Relaxed point defects in Th3Cu2S7 (P63)

Each is one defect in a periodic cell, named by the atoms that it adds and removes. Nearby atoms may have rearranged, and its site needn't be the most stable one. Unless it was free, the lattice is the bulk crystal's, which may come from another functional.

Cu in place of one S atom (Cu9S27Th12, charge +3), loosely relaxed in r2SCAN:
48
Lattice="9.9941 0 0 4.997 8.6551 0 0 0 11.6529" pbc="T T T"
S 11.713 4.423 0.006
S 8.089 4.906 -0.001
S 10.33 7.949 0.231
S 5.086 2.749 0.255
Cu 10.047 5.758 0.806
Th 2.593 2.039 1.284
Th 5.581 5.357 1.33
Th 7.175 1.241 1.359
S 9.82 2.143 1.523
S 13.315 7.291 1.523
S 7.187 7.775 1.566
Cu 5.12 8.584 1.594
S 3.389 4.239 2.764
S 7.15 3.679 2.89
S 10.04 5.689 3.086
Cu 5.255 3.575 3.961
S 1.983 1.132 4.348
S 7.993 0.82 4.379
Th 9.627 3.208 4.404
Th 12.369 6.584 4.37
Th 8.008 7.085 4.437
S 5.267 6.396 4.506
Cu 5.051 8.626 4.47
Cu 2.957 3.118 4.615
S 10.286 7.935 5.678
S 11.71 4.433 5.948
S 8.053 4.809 5.95
S 4.98 2.778 6.001
Cu 9.977 5.847 6.617
Th 7.001 1.224 7.27
S 9.806 2.085 7.33
Th 2.715 1.852 7.426
Th 5.423 5.305 7.378
S 13.205 7.276 7.385
S 7.078 7.665 7.412
Cu 5.04 8.539 7.415
S 4.821 0.64 8.806
S 7.028 3.605 8.796
S 3.358 4.108 8.839
S 10.078 5.791 8.889
Cu 5.062 2.772 9.605
Th 9.623 3.27 10.102
Th 12.393 6.644 10.219
Th 8.151 7.328 10.243
S 8.039 0.853 10.295
S 1.839 1.281 10.266
S 5.322 6.42 10.271
Cu 5.059 8.615 10.352

Cu in place of one S atom (Cu9S27Th12, charge -1), loosely relaxed in r2SCAN:
48
Lattice="9.9941 0 0 4.997 8.6551 0 0 0 11.6529" pbc="T T T"
S 11.658 4.462 0.045
S 7.986 4.982 0.037
S 10.259 7.954 0.143
S 4.973 2.832 0.22
Cu 9.965 5.794 0.801
Th 2.629 2.034 1.506
Th 5.447 5.365 1.48
S 13.254 7.298 1.501
Th 6.967 1.262 1.56
S 9.753 2.198 1.574
S 7.081 7.814 1.6
Cu 5.02 8.653 1.607
S 3.301 4.221 2.944
S 6.981 3.709 2.997
S 9.929 5.722 3.079
Cu 4.951 2.823 3.612
Cu 5.337 0.46 3.756
Th 12.291 6.666 4.278
Th 9.56 3.259 4.39
Th 7.972 7.273 4.402
Cu 9.991 0.036 4.52
S 7.924 0.909 4.469
S 1.836 1.291 4.457
S 5.209 6.475 4.471
S 10.251 7.966 5.808
S 11.661 4.477 5.851
S 7.985 4.939 5.918
S 4.97 2.894 5.96
Cu 9.964 5.794 6.635
Th 6.935 1.307 7.29
Th 2.648 2.023 7.292
Th 5.405 5.385 7.315
S 9.756 2.195 7.403
S 13.175 7.346 7.393
S 7.025 7.774 7.389
Cu 14.981 8.645 7.443
S 4.696 0.758 8.767
S 6.965 3.692 8.808
S 3.296 4.215 8.79
S 10.005 5.811 8.928
Cu 4.972 2.87 9.583
Th 9.531 3.274 10.233
Th 8.064 7.403 10.241
Cu 9.995 0.015 10.338
S 7.953 0.882 10.292
S 1.785 1.342 10.31
S 5.264 6.469 10.295
Th 12.347 6.681 10.261

Cu in place of one S atom (Cu9S27Th12, charge +2, atomic moments summing to 0.5 μB), loosely relaxed in r2SCAN:
48
Lattice="9.9941 0 0 4.997 8.6551 0 0 0 11.6529" pbc="T T T"
S 11.659 4.466 0.029
S 7.991 4.961 0.018
S 4.98 2.818 0.209
S 10.244 7.978 0.184
Cu 9.967 5.798 0.801
Th 2.575 2.053 1.391
Th 5.414 5.37 1.39
Th 6.994 1.307 1.454
S 9.732 2.201 1.519
S 13.205 7.341 1.542
S 7.064 7.813 1.587
Cu 5.006 8.649 1.619
S 7.041 3.748 2.911
S 3.27 4.213 2.876
S 9.936 5.779 3.083
Cu 5.057 3.279 3.774
Cu 5.453 0.926 4.332
Th 12.304 6.605 4.339
S 7.924 0.888 4.439
S 1.868 1.254 4.408
Th 9.605 3.273 4.372
Th 7.919 7.199 4.414
Cu 0.008 0.01 4.497
S 5.191 6.439 4.495
S 11.705 4.424 5.835
S 10.219 7.893 5.794
S 4.989 2.763 5.938
S 7.986 4.876 5.912
Cu 9.988 5.691 6.62
Th 2.641 1.95 7.299
Th 5.361 5.342 7.327
Th 6.956 1.284 7.371
S 9.749 2.139 7.36
S 13.149 7.315 7.386
S 7.01 7.712 7.383
Cu 4.976 8.585 7.429
S 4.702 0.716 8.78
S 6.954 3.688 8.799
S 3.27 4.166 8.764
S 9.992 5.824 8.889
Cu 4.967 2.849 9.549
Th 9.561 3.319 10.152
Th 12.302 6.684 10.218
Th 8.06 7.371 10.234
S 7.966 0.897 10.323
S 1.779 1.334 10.293
S 5.226 6.457 10.294
Cu 0.003 0.007 10.357

Cu in place of one Th atom (Cu9S28Th11, charge -3), loosely relaxed in r2SCAN:
48
Lattice="9.9941 0 0 4.997 8.6551 0 0 0 11.6529" pbc="T T T"
S 11.681 4.494 0.003
S 7.986 4.987 0.048
S 5.167 2.954 0.07
S 10.289 7.927 0.062
Cu 9.983 5.785 0.779
Th 6.879 1.293 1.514
S 9.615 2.191 1.543
Th 5.335 5.328 1.501
Cu 0.016 0.016 1.65
S 13.182 7.349 1.592
S 6.97 7.644 1.627
Cu 3.823 2.384 1.709
S 4.67 0.734 2.996
S 6.983 3.72 2.992
S 3.246 4.189 2.963
S 9.968 5.769 3.06
Cu 5.041 2.918 3.84
Th 9.614 3.232 4.286
Th 12.331 6.574 4.338
Th 8.035 7.397 4.353
S 7.951 0.877 4.512
S 5.22 6.444 4.548
Cu 14.97 8.642 4.645
S 1.768 1.278 4.665
S 8.005 4.926 5.818
S 10.293 7.88 5.84
S 11.642 4.435 5.877
S 4.958 2.857 6.059
Cu 9.954 5.773 6.637
Th 6.924 1.27 7.313
Th 5.428 5.351 7.318
Th 2.579 1.957 7.354
S 9.698 2.166 7.437
S 13.175 7.304 7.397
S 7.019 7.705 7.45
Cu 4.984 8.607 7.483
S 4.682 0.716 8.771
S 6.987 3.675 8.773
S 3.282 4.21 8.757
S 9.916 5.789 8.935
Cu 4.965 2.855 9.475
S 1.732 1.335 10.203
Th 12.265 6.644 10.211
Cu 9.966 0 10.299
S 7.929 0.871 10.303
Th 9.592 3.277 10.318
S 5.2 6.455 10.332
Th 7.997 7.437 10.35

Cu in place of one Th atom (Cu9S28Th11, charge -2, atomic moments summing to 0.8 μB), loosely relaxed in r2SCAN:
48
Lattice="9.9941 0 0 4.997 8.6551 0 0 0 11.6529" pbc="T T T"
S 11.675 4.505 0.011
S 7.976 4.978 0.041
S 5.115 2.908 0.107
S 10.292 7.933 0.068
Cu 9.968 5.788 0.788
Th 6.945 1.297 1.486
S 9.646 2.196 1.539
Th 5.379 5.35 1.479
S 13.202 7.343 1.595
S 6.996 7.67 1.627
Cu 0.03 0.017 1.652
Cu 3.788 2.336 1.775
S 3.247 4.163 2.924
S 4.733 0.714 3.005
S 6.963 3.707 2.997
S 9.963 5.773 3.063
Cu 4.995 2.894 3.86
Th 9.623 3.239 4.283
Th 12.308 6.618 4.345
Th 8.007 7.365 4.362
S 7.956 0.882 4.505
S 5.203 6.436 4.531
Cu 14.97 8.64 4.639
S 1.775 1.267 4.651
S 11.656 4.452 5.846
S 8.004 4.912 5.837
S 10.276 7.891 5.825
S 4.951 2.861 6.061
Cu 9.95 5.782 6.637
Th 6.931 1.284 7.317
Th 5.408 5.36 7.322
Th 2.58 1.951 7.354
S 9.698 2.176 7.425
S 13.166 7.317 7.394
S 7.012 7.704 7.441
Cu 4.98 8.615 7.477
S 4.691 0.721 8.771
S 6.963 3.675 8.79
S 3.274 4.206 8.765
S 9.914 5.798 8.924
Cu 4.953 2.857 9.519
S 1.737 1.336 10.202
Th 12.261 6.645 10.205
Cu 9.973 0.001 10.296
S 7.94 0.879 10.303
Th 9.611 3.283 10.301
S 5.205 6.456 10.328
Th 8.009 7.444 10.335

Th in place of one S atom (Cu8S27Th13, charge +2), loosely relaxed in r2SCAN:
48
Lattice="9.9941 0 0 4.997 8.6551 0 0 0 11.6529" pbc="T T T"
S 11.688 4.625 0.03
S 8.037 4.975 0.048
S 4.971 3.159 0.11
S 10.218 8.14 0.225
Cu 9.982 5.903 0.882
Th 7.176 1.881 1.196
Th 2.69 2.196 1.34
Th 5.344 5.586 1.501
S 9.899 2.338 1.57
Cu 10.052 0.109 1.741
S 13.131 7.583 1.651
S 7.155 7.888 1.719
S 3.301 4.283 2.938
S 7.029 3.973 3.027
Th 10.148 8.622 3.038
S 9.957 5.707 3.146
Cu 5.044 2.864 3.42
S 7.88 0.873 4.399
Th 9.619 3.172 4.421
Cu 9.989 0.013 4.528
S 1.938 1.159 4.466
Th 12.357 6.469 4.533
S 5.112 6.431 4.563
Th 7.785 6.894 4.644
S 4.966 2.777 5.838
S 10.168 7.843 5.797
S 11.652 4.319 5.932
S 7.992 4.63 6.078
Cu 9.97 5.662 6.695
Th 6.955 1.35 7.261
Th 2.686 1.883 7.26
S 9.781 2.074 7.378
Th 5.303 5.26 7.372
S 13.107 7.302 7.417
S 6.983 7.621 7.481
Cu 4.955 8.527 7.468
S 4.759 0.698 8.781
S 6.961 3.7 8.845
S 3.217 4.133 8.77
S 9.998 5.913 8.944
Cu 4.953 2.851 9.523
Th 9.66 3.394 10.097
S 8.022 0.985 10.221
Th 12.316 6.827 10.242
S 1.811 1.364 10.3
Th 8.006 7.395 10.274
Cu 10.018 0.066 10.389
S 5.194 6.514 10.369

Th in place of one S atom (Cu8S27Th13, charge +4), loosely relaxed in r2SCAN:
48
Lattice="9.9941 0 0 4.997 8.6551 0 0 0 11.6529" pbc="T T T"
S 11.608 4.638 0.036
S 8.051 4.997 0.032
S 5.068 3.001 0.219
S 10.229 8.202 0.338
Cu 9.952 5.973 0.883
Th 2.562 2.267 1.099
Th 7.25 1.612 1.224
Th 5.431 5.523 1.44
S 9.871 2.334 1.577
S 13.264 7.495 1.565
Cu 0.116 0.105 1.716
S 7.189 7.923 1.682
S 3.292 4.21 2.867
S 7.107 3.909 2.985
S 9.955 5.92 3.133
Th 4.746 0.171 3.165
Cu 5.118 3.479 3.885
S 7.884 0.854 4.344
S 2.05 1.102 4.428
Th 9.64 3.203 4.406
Cu 0.029 0.001 4.465
Th 12.351 6.519 4.476
S 5.085 6.381 4.575
Th 7.739 6.833 4.719
S 10.157 7.869 5.776
S 4.964 2.746 5.947
S 11.695 4.348 5.89
S 8.003 4.561 6.122
Cu 9.981 5.646 6.652
Th 6.979 1.321 7.276
Th 2.671 1.85 7.292
S 9.786 2.054 7.292
S 13.106 7.291 7.392
Cu 4.959 8.511 7.39
Th 5.272 5.256 7.462
S 6.98 7.6 7.487
S 4.765 0.664 8.795
S 3.198 4.095 8.832
S 6.934 3.652 8.892
S 10.009 5.938 8.909
Cu 4.928 2.788 9.609
Th 9.601 3.424 10.006
S 8.023 0.952 10.207
S 1.744 1.364 10.204
Th 12.338 6.797 10.217
S 5.219 6.471 10.327
Th 8.046 7.416 10.283
Cu 0.011 0.013 10.352

Th in place of one S atom (Cu8S27Th13, charge +6), loosely relaxed in r2SCAN:
48
Lattice="9.9941 0 0 4.997 8.6551 0 0 0 11.6529" pbc="T T T"
S 11.667 4.448 0.081
S 8.026 4.86 0.08
S 5.009 2.671 0.284
S 10.28 7.942 0.295
Cu 9.976 5.747 0.86
Th 7.22 1.194 1.076
Th 2.448 2.03 1.166
Th 5.458 5.295 1.263
S 9.746 2.137 1.554
S 13.276 7.23 1.569
S 7.105 7.736 1.61
Cu 5.059 8.57 1.679
S 6.912 3.534 3.016
S 3.467 3.953 2.966
S 9.915 5.661 3.123
Th 4.998 1.614 3.928
Cu 5.258 4.431 4.347
S 7.873 0.796 4.403
S 2.105 1.186 4.381
Th 9.596 3.249 4.447
Th 12.279 6.534 4.352
Cu 10.062 0.147 4.464
Th 7.847 6.999 4.478
S 5.111 6.569 4.73
S 10.164 8 5.627
S 11.694 4.402 5.876
S 7.988 4.789 6.018
S 5.01 2.957 6.133
Cu 9.985 5.729 6.625
S 9.764 2.109 7.302
Th 7.018 1.267 7.414
Th 2.625 1.909 7.409
S 13.105 7.294 7.416
S 7.022 7.726 7.445
Cu 4.956 8.56 7.402
Th 5.378 5.435 7.566
S 4.748 0.663 8.793
S 6.977 3.637 8.898
S 3.283 4.119 8.884
S 10.006 5.832 8.891
Cu 4.992 2.77 9.641
Th 9.605 3.344 10.08
S 8.047 0.827 10.173
S 1.779 1.311 10.21
Th 12.33 6.61 10.203
S 5.273 6.439 10.307
Th 8.102 7.336 10.28
Cu 5.053 8.621 10.355

Th in place of one S atom (Cu8S27Th13, charge -2), loosely relaxed in r2SCAN:
48
Lattice="9.9941 0 0 4.997 8.6551 0 0 0 11.6529" pbc="T T T"
S 11.605 4.468 0.026
S 7.992 4.971 0.054
S 10.291 7.885 0.097
S 5.077 2.924 0.176
Cu 9.954 5.784 0.882
Th 2.586 2.098 1.197
S 9.594 2.2 1.423
Th 6.892 1.236 1.509
Th 5.485 5.464 1.457
S 7.055 7.8 1.488
S 13.25 7.354 1.609
Cu 0.065 0.075 1.878
S 7.05 3.716 2.898
S 3.431 4.279 2.882
S 4.518 0.852 3.001
S 9.967 5.787 3.145
Cu 5.209 2.959 3.786
Th 9.442 3.18 4.271
Th 2.485 2.129 4.443
Th 12.322 6.568 4.409
S 7.922 0.768 4.457
Cu 0.244 0.227 4.553
S 5.2 6.525 4.573
Th 7.944 7.328 4.562
S 11.632 4.325 5.94
S 7.94 4.878 5.881
S 10.325 7.813 5.898
S 4.944 2.803 6.043
Cu 9.921 5.703 6.636
Th 6.921 1.219 7.314
Th 5.401 5.32 7.313
Cu 5.022 8.591 7.26
S 13.197 7.271 7.393
S 9.636 2.116 7.484
S 7.028 7.625 7.515
Th 2.571 1.861 7.567
S 6.976 3.648 8.799
S 3.325 4.197 8.843
S 4.736 0.675 8.861
S 9.965 5.736 8.929
Cu 5.006 2.835 9.572
Th 9.464 3.222 10.22
Th 12.314 6.626 10.2
S 7.901 0.817 10.309
S 1.689 1.274 10.267
S 5.223 6.429 10.341
Th 8.034 7.339 10.263
Cu 14.924 8.609 10.384

Th in place of one S atom (Cu8S27Th13, charge +3, atomic moments summing to 0.6 μB), loosely relaxed in r2SCAN:
48
Lattice="9.9941 0 0 4.997 8.6551 0 0 0 11.6529" pbc="T T T"
S 11.662 4.622 0.028
S 8.051 4.979 0.034
S 5.044 3.072 0.156
S 10.229 8.165 0.273
Cu 9.978 5.936 0.871
Th 7.215 1.702 1.206
Th 2.652 2.212 1.222
Th 5.389 5.541 1.45
S 9.892 2.336 1.563
S 13.222 7.54 1.584
Cu 0.1 0.11 1.731
S 7.167 7.877 1.703
S 3.282 4.261 2.89
S 7.079 3.922 2.981
Th 4.84 0.072 3.086
S 9.936 5.813 3.13
Cu 5.094 3.359 3.798
S 7.886 0.867 4.38
S 2.005 1.112 4.449
Th 9.65 3.184 4.401
Cu 0.009 0.003 4.506
Th 12.32 6.534 4.478
S 5.074 6.398 4.588
Th 7.744 6.843 4.697
S 10.139 7.852 5.794
S 4.961 2.746 5.919
S 11.685 4.35 5.895
S 7.989 4.563 6.088
Cu 9.955 5.633 6.651
Th 6.979 1.337 7.272
Th 2.677 1.854 7.286
S 9.798 2.064 7.338
Th 5.269 5.259 7.431
S 13.103 7.306 7.404
Cu 4.96 8.519 7.447
S 6.981 7.601 7.487
S 4.77 0.686 8.793
S 3.198 4.108 8.803
S 6.956 3.684 8.859
S 10.009 5.924 8.912
Cu 4.952 2.836 9.546
Th 9.647 3.415 10.047
S 8.03 0.974 10.211
Th 12.323 6.812 10.23
S 1.789 1.36 10.259
S 5.206 6.493 10.336
Th 8.036 7.398 10.275
Cu 10.018 0.044 10.384

Th in place of one S atom (Cu8S27Th13, charge +1, atomic moments summing to 0.6 μB), loosely relaxed in r2SCAN:
48
Lattice="9.9941 0 0 4.997 8.6551 0 0 0 11.6529" pbc="T T T"
S 11.696 4.597 0.041
S 4.958 3.134 0.122
S 8.032 4.988 0.057
S 10.249 8.09 0.159
Cu 9.993 5.887 0.871
Th 7.153 1.837 1.233
Th 2.692 2.193 1.405
Th 5.372 5.568 1.508
S 9.889 2.321 1.57
S 13.171 7.527 1.609
Cu 0.062 0.094 1.723
S 7.16 7.885 1.696
S 7.033 3.975 3.033
S 3.338 4.274 2.973
Th 10.194 8.536 2.971
S 9.96 5.679 3.147
Cu 5.079 2.789 3.422
S 7.854 0.905 4.387
Th 9.593 3.186 4.426
Cu 9.943 0.022 4.523
S 1.89 1.189 4.472
Th 12.363 6.495 4.517
S 5.126 6.441 4.567
Th 7.784 6.944 4.634
S 10.161 7.886 5.803
S 4.96 2.835 5.873
S 11.619 4.341 5.937
S 7.982 4.682 6.076
Cu 9.949 5.716 6.688
Th 6.935 1.347 7.254
Th 2.676 1.923 7.262
S 9.763 2.094 7.384
Th 5.333 5.28 7.378
S 13.109 7.308 7.41
S 6.983 7.662 7.471
Cu 4.949 8.552 7.455
S 4.738 0.715 8.771
S 3.231 4.16 8.774
S 6.962 3.69 8.856
S 10.001 5.883 8.954
Cu 4.953 2.855 9.531
S 8.015 0.956 10.212
Th 9.633 3.364 10.152
Th 12.334 6.787 10.247
S 1.816 1.367 10.312
Th 8.017 7.398 10.262
Cu 10.025 0.065 10.385
S 5.217 6.512 10.354

Th in place of one S atom (Cu8S27Th13, charge +5, atomic moments summing to 0.6 μB), loosely relaxed in r2SCAN:
48
Lattice="9.9941 0 0 4.997 8.6551 0 0 0 11.6529" pbc="T T T"
S 11.673 4.437 0.061
S 8.025 4.862 0.074
S 10.292 7.903 0.237
S 5 2.658 0.292
Cu 9.985 5.727 0.844
Th 7.216 1.178 1.156
Th 2.438 2.032 1.175
Th 5.458 5.277 1.261
S 9.757 2.142 1.589
S 13.292 7.213 1.582
S 7.112 7.738 1.616
Cu 5.066 8.569 1.681
S 6.93 3.585 3.017
S 3.443 3.985 2.958
S 9.916 5.677 3.112
Th 4.971 1.61 3.854
Cu 5.26 4.428 4.34
Th 12.275 6.548 4.35
S 7.9 0.822 4.449
S 2.061 1.192 4.402
Th 9.603 3.247 4.443
Cu 10.055 0.125 4.457
Th 7.835 6.99 4.478
S 5.103 6.563 4.754
S 10.155 7.996 5.62
S 11.69 4.423 5.876
S 7.994 4.796 6.024
S 5.034 2.961 6.127
Cu 9.98 5.751 6.619
S 9.778 2.12 7.324
Th 7.018 1.275 7.402
Th 2.644 1.92 7.384
S 13.106 7.298 7.423
S 7.021 7.727 7.443
Cu 4.957 8.565 7.427
Th 5.377 5.42 7.555
S 4.747 0.668 8.778
S 6.978 3.64 8.902
S 3.285 4.119 8.875
S 10.007 5.808 8.888
Cu 4.991 2.772 9.636
Th 9.591 3.314 10.098
S 8.034 0.826 10.175
S 1.79 1.299 10.214
Th 12.322 6.627 10.204
S 5.273 6.438 10.305
Th 8.111 7.327 10.269
Cu 5.047 8.624 10.356

Th in place of one S atom (Cu8S27Th13, charge -1, atomic moments summing to 0.6 μB), loosely relaxed in r2SCAN:
48
Lattice="9.9941 0 0 4.997 8.6551 0 0 0 11.6529" pbc="T T T"
S 11.605 4.462 0.024
S 7.988 4.959 0.055
S 10.277 7.89 0.107
S 5.074 2.92 0.192
Cu 9.951 5.778 0.867
Th 2.589 2.086 1.189
S 9.615 2.185 1.444
Th 6.894 1.234 1.515
Th 5.478 5.456 1.456
S 7.057 7.797 1.521
S 13.231 7.337 1.596
Cu 0.047 0.04 1.806
S 7.047 3.72 2.902
S 3.409 4.258 2.878
S 4.499 0.853 3.01
S 9.977 5.777 3.131
Cu 5.204 2.948 3.775
Th 9.427 3.198 4.283
S 7.925 0.771 4.441
Th 12.327 6.587 4.411
Cu 0.225 0.201 4.522
Th 2.495 2.177 4.504
S 5.206 6.511 4.547
Th 7.978 7.281 4.529
S 7.942 4.88 5.895
S 10.314 7.825 5.89
S 4.949 2.812 6.04
S 11.63 4.359 5.96
Cu 9.919 5.719 6.644
Th 6.932 1.224 7.313
Th 5.396 5.334 7.318
Cu 5.015 8.591 7.292
S 9.652 2.117 7.446
S 13.195 7.277 7.389
S 7.027 7.652 7.489
Th 2.601 1.871 7.594
S 6.972 3.652 8.795
S 4.749 0.675 8.872
S 3.33 4.198 8.859
S 9.964 5.744 8.931
Cu 5.014 2.836 9.59
Th 9.465 3.229 10.203
Th 12.307 6.634 10.206
S 7.904 0.824 10.312
S 1.691 1.271 10.272
S 5.222 6.431 10.342
Th 8.035 7.325 10.263
Cu 14.922 8.61 10.382

Th in place of one Cu atom (Cu7S28Th13, charge +3), loosely relaxed in r2SCAN:
48
Lattice="9.9941 0 0 4.997 8.6551 0 0 0 11.6529" pbc="T T T"
S 11.642 4.44 0.047
S 8.015 5.002 0.037
S 10.32 7.876 0.049
S 5.003 2.881 0.232
Cu 9.99 5.777 0.855
Th 5.459 5.49 1.238
Th 7.008 1.188 1.262
Th 2.543 1.986 1.268
S 9.719 2.172 1.544
S 7.035 7.8 1.545
S 13.224 7.308 1.553
Cu 4.994 8.641 1.625
S 4.685 0.65 2.805
S 7.183 3.804 2.753
S 3.204 4.278 2.793
S 9.987 5.774 3.123
Th 5.095 2.944 4.067
Th 9.629 3.295 4.416
Th 12.289 6.681 4.427
Th 8.035 7.304 4.432
S 7.909 0.953 4.515
S 1.843 1.314 4.515
S 5.206 6.399 4.527
Cu 9.983 0.008 4.567
S 11.727 4.451 5.878
S 7.954 4.887 5.88
S 10.252 7.936 5.884
S 4.989 2.872 6.6
Cu 9.968 5.762 6.612
S 9.717 2.188 7.414
S 13.207 7.305 7.398
S 7.041 7.782 7.401
Cu 4.992 8.638 7.433
Th 7.002 1.208 7.486
Th 2.543 1.973 7.469
Th 5.435 5.464 7.485
S 4.688 0.72 8.871
S 7.012 3.688 8.886
S 3.289 4.211 8.883
S 9.99 5.773 8.882
Cu 5.002 2.862 9.632
Th 9.544 3.326 10.192
Th 12.308 6.589 10.191
Th 8.116 7.372 10.204
Cu 9.999 0.012 10.348
S 7.97 0.847 10.26
S 1.766 1.331 10.264
S 5.27 6.488 10.252
